Relaxed structures: I4/mmm Li2CN2(100) on P-3m1 Ge2Sb2Te5(0001)

2 cells of Li2CN2(100) on 4 of Ge2Sb2Te5(0001), with [010] along [1-100]; the film is strained by +1.1% and −2.8% in the plane and +1.3% along its normal. The learned potential PET-MAD placed the film on the substrate, for up to three pairs of terminations. DFT then relaxed up to 6 Å on each side of the interface, with the rest of the substrate held and the rest of the film rigid, and the same atoms of each slab alone.

The interface (20 C, 16 Ge, 40 Li, 40 N, 16 Sb and 40 Te atoms), relaxed in r2SCAN+rVV10:
172
Lattice="0 7.3495 0 -8.4865 0 0 0 0 64.8" pbc="T T F"
Te -6.362 1.227 6.895
Te -2.118 1.227 6.895
Te -8.483 4.902 6.895
Te -4.24 4.902 6.895
Sb -8.481 0.004 8.601
Sb -4.238 0.004 8.601
Sb -6.359 3.679 8.601
Sb -2.116 3.679 8.601
Te -8.485 2.452 10.617
Te -4.241 2.452 10.617
Te -6.363 6.127 10.617
Te -2.12 6.127 10.617
Ge -6.365 1.225 12.277
Ge -2.122 1.225 12.277
Ge -4.243 4.9 12.277
Ge 0 4.9 12.277
Te -4.243 0 13.996
Te 0 0 13.996
Te -6.365 3.675 13.996
Te -2.122 3.675 13.996
Ge -4.243 2.45 15.714
Ge 0 2.45 15.714
Ge -6.365 6.125 15.714
Ge -2.122 6.125 15.714
Te -6.365 1.225 17.374
Te -2.122 1.225 17.374
Te -4.243 4.9 17.374
Te 0 4.9 17.374
Sb -4.243 0 19.403
Sb 0 0 19.403
Sb -6.365 3.675 19.403
Sb -2.122 3.675 19.403
Te -4.243 2.45 21.106
Te 0 2.45 21.106
Te -6.365 6.125 21.106
Te -2.122 6.125 21.106
Te -6.365 1.225 24.216
Te -2.122 1.225 24.216
Te -4.243 4.9 24.216
Te 0 4.9 24.216
Sb -4.243 0 25.919
Sb 0 0 25.919
Sb -6.365 3.675 25.919
Sb -2.122 3.675 25.919
Te -4.243 2.45 27.948
Te 0 2.45 27.948
Te -6.365 6.125 27.948
Te -2.122 6.125 27.948
Ge -6.365 1.225 29.607
Ge -2.122 1.225 29.607
Ge -4.243 4.9 29.607
Ge 0 4.9 29.607
Te -4.243 0 31.326
Te 0 0 31.326
Te -6.365 3.675 31.326
Te -2.122 3.675 31.326
Ge -4.243 2.45 33.045
Ge 0 2.45 33.045
Ge -6.365 6.125 33.045
Ge -2.122 6.125 33.045
Te -6.366 1.208 34.719
Te -2.127 1.227 34.722
Te -4.236 4.905 34.719
Te -0.003 4.881 34.73
Sb -4.259 0.017 36.74
Sb -0.001 0.056 36.716
Sb -6.365 3.719 36.728
Sb -2.108 3.694 36.745
Te -8.468 2.455 38.423
Te -6.379 6.122 38.418
Te -2.131 6.134 38.444
Te -4.242 2.45 38.471
N -6.417 0.536 41.393
C -7.646 0.554 41.401
N -0.387 0.573 41.413
Li -5.627 2.367 41.389
Li -1.157 2.413 41.435
C -7.65 4.227 41.401
N -6.422 4.191 41.403
N -0.392 4.261 41.403
Li -5.656 6.037 41.436
Li -1.171 6.09 41.416
Li -5.519 0.529 43.212
Li -1.292 0.574 43.223
N -4.626 2.357 43.178
C -3.4 2.388 43.186
N -2.174 2.418 43.191
Li -5.52 4.188 43.214
Li -1.292 4.258 43.22
N -4.636 6.032 43.185
C -3.409 6.062 43.19
N -2.183 6.093 43.194
C -7.646 0.549 45.042
N -6.42 0.513 45.039
N -0.386 0.585 45.047
Li -5.518 2.353 45.047
C -7.646 4.223 45.042
N -6.42 4.184 45.041
N -0.386 4.262 45.045
Li -5.523 6.028 45.047
Li -1.285 2.42 45.05
Li -1.287 6.094 45.051
Li -5.54 0.535 46.885
Li -1.273 0.56 46.886
N -4.63 2.315 46.886
C -3.406 2.388 46.885
N -2.184 2.461 46.883
Li -5.54 4.21 46.885
Li -1.273 4.235 46.886
N -4.63 5.99 46.886
C -3.406 6.063 46.885
N -2.184 6.136 46.883
N -0.386 0.478 48.728
C -7.65 0.551 48.727
N -6.428 0.624 48.725
Li -5.516 2.397 48.727
Li -1.296 2.372 48.727
C -7.65 4.225 48.727
N -0.386 4.152 48.728
N -6.428 4.298 48.725
Li -1.296 6.047 48.727
Li -5.516 6.072 48.727
Li -5.54 0.535 50.568
Li -1.273 0.56 50.569
N -4.63 2.315 50.569
C -3.406 2.388 50.568
N -2.184 2.461 50.566
Li -5.54 4.21 50.568
Li -1.273 4.235 50.569
N -4.63 5.99 50.569
C -3.406 6.063 50.568
N -2.184 6.136 50.566
N -0.386 0.478 52.411
C -7.65 0.551 52.41
N -6.428 0.624 52.408
Li -5.516 2.397 52.41
Li -1.296 2.372 52.41
C -7.65 4.225 52.41
N -0.386 4.152 52.411
N -6.428 4.298 52.408
Li -1.296 6.047 52.41
Li -5.516 6.072 52.41
Li -1.281 0.512 54.248
Li -5.528 0.583 54.246
N -2.182 2.347 54.241
N -4.628 2.426 54.239
C -3.405 2.387 54.243
Li -1.281 4.187 54.248
Li -5.528 4.258 54.246
N -2.182 6.022 54.241
N -4.628 6.101 54.239
C -3.405 6.061 54.243
C -7.644 0.547 56.094
N -0.382 0.513 56.094
N -6.42 0.582 56.097
Li -5.515 2.417 56.084
Li -1.286 2.351 56.085
C -7.644 4.222 56.094
N -0.382 4.188 56.094
N -6.42 4.257 56.097
Li -1.286 6.026 56.085
Li -5.515 6.092 56.084
Li -1.46 0.513 57.865
Li -5.324 0.581 57.859
N -2.165 2.346 57.905
N -4.619 2.422 57.894
C -3.392 2.384 57.91
Li -1.46 4.188 57.865
Li -5.324 4.256 57.859
N -2.165 6.021 57.905
N -4.619 6.096 57.894
C -3.392 6.059 57.91

The strained slab of I4/mmm Li2CN2(100) alone (20 C, 40 Li and 40 N atoms), relaxed in r2SCAN+rVV10:
100
Lattice="0 7.3495 0 -8.4865 0 0 0 0 30.24" pbc="T T F"
C -7.636 0.543 6.861
N -6.407 0.513 6.869
N -0.377 0.573 6.875
Li -5.679 2.353 6.905
Li -1.107 2.409 6.908
C -7.636 4.218 6.861
N -6.408 4.188 6.869
N -0.377 4.248 6.875
Li -5.679 6.027 6.905
Li -1.107 6.083 6.908
Li -5.516 0.513 8.682
Li -1.282 0.574 8.681
N -4.625 2.349 8.667
C -3.399 2.381 8.667
N -2.172 2.413 8.661
Li -5.516 4.188 8.682
Li -1.282 4.249 8.681
N -4.625 6.023 8.667
C -3.399 6.056 8.666
N -2.172 6.088 8.661
C -7.647 0.544 10.519
N -6.421 0.506 10.518
N -0.387 0.582 10.522
Li -5.519 2.347 10.518
Li -1.288 2.416 10.518
C -7.647 4.219 10.519
N -6.421 4.181 10.518
N -0.387 4.257 10.522
Li -5.519 6.022 10.518
Li -1.288 6.09 10.518
Li -5.54 0.531 12.358
Li -1.273 0.556 12.359
N -4.63 2.311 12.359
C -3.407 2.384 12.358
N -2.185 2.457 12.357
Li -5.54 4.205 12.358
Li -1.273 4.23 12.359
N -4.63 5.985 12.359
C -3.407 6.058 12.358
N -2.185 6.131 12.357
C -7.65 0.546 14.2
N -0.387 0.473 14.201
N -6.428 0.619 14.198
Li -5.516 2.393 14.2
Li -1.297 2.368 14.2
N -0.387 4.148 14.201
C -7.65 4.221 14.2
N -6.428 4.294 14.198
Li -1.297 6.043 14.2
Li -5.516 6.068 14.2
Li -5.54 0.531 16.041
Li -1.273 0.556 16.042
N -4.63 2.311 16.042
C -3.407 2.384 16.041
N -2.185 2.457 16.04
Li -5.54 4.205 16.041
Li -1.273 4.23 16.042
N -4.63 5.985 16.042
C -3.407 6.058 16.041
N -2.185 6.131 16.04
C -7.65 0.546 17.883
N -0.387 0.473 17.884
N -6.428 0.619 17.881
Li -5.516 2.393 17.883
Li -1.297 2.368 17.883
N -0.387 4.148 17.884
C -7.65 4.221 17.883
N -6.428 4.294 17.881
Li -1.297 6.043 17.883
Li -5.516 6.068 17.883
Li -1.282 0.508 19.721
Li -5.528 0.579 19.719
N -2.182 2.342 19.714
N -4.629 2.421 19.712
C -3.405 2.382 19.716
Li -1.282 4.183 19.721
Li -5.528 4.253 19.719
N -2.182 6.017 19.714
N -4.629 6.096 19.712
C -3.405 6.057 19.716
C -7.644 0.543 21.567
N -0.382 0.509 21.567
N -6.421 0.578 21.57
Li -1.286 2.347 21.558
Li -5.516 2.413 21.557
C -7.644 4.218 21.567
N -0.382 4.184 21.567
N -6.421 4.253 21.57
Li -1.286 6.022 21.558
Li -5.516 6.088 21.557
Li -1.461 0.509 23.338
Li -5.324 0.577 23.332
Li -1.461 4.184 23.338
Li -5.324 4.252 23.332
N -2.166 2.342 23.378
N -4.619 2.417 23.367
C -3.392 2.38 23.383
N -2.166 6.017 23.378
N -4.619 6.092 23.367
C -3.392 6.055 23.383
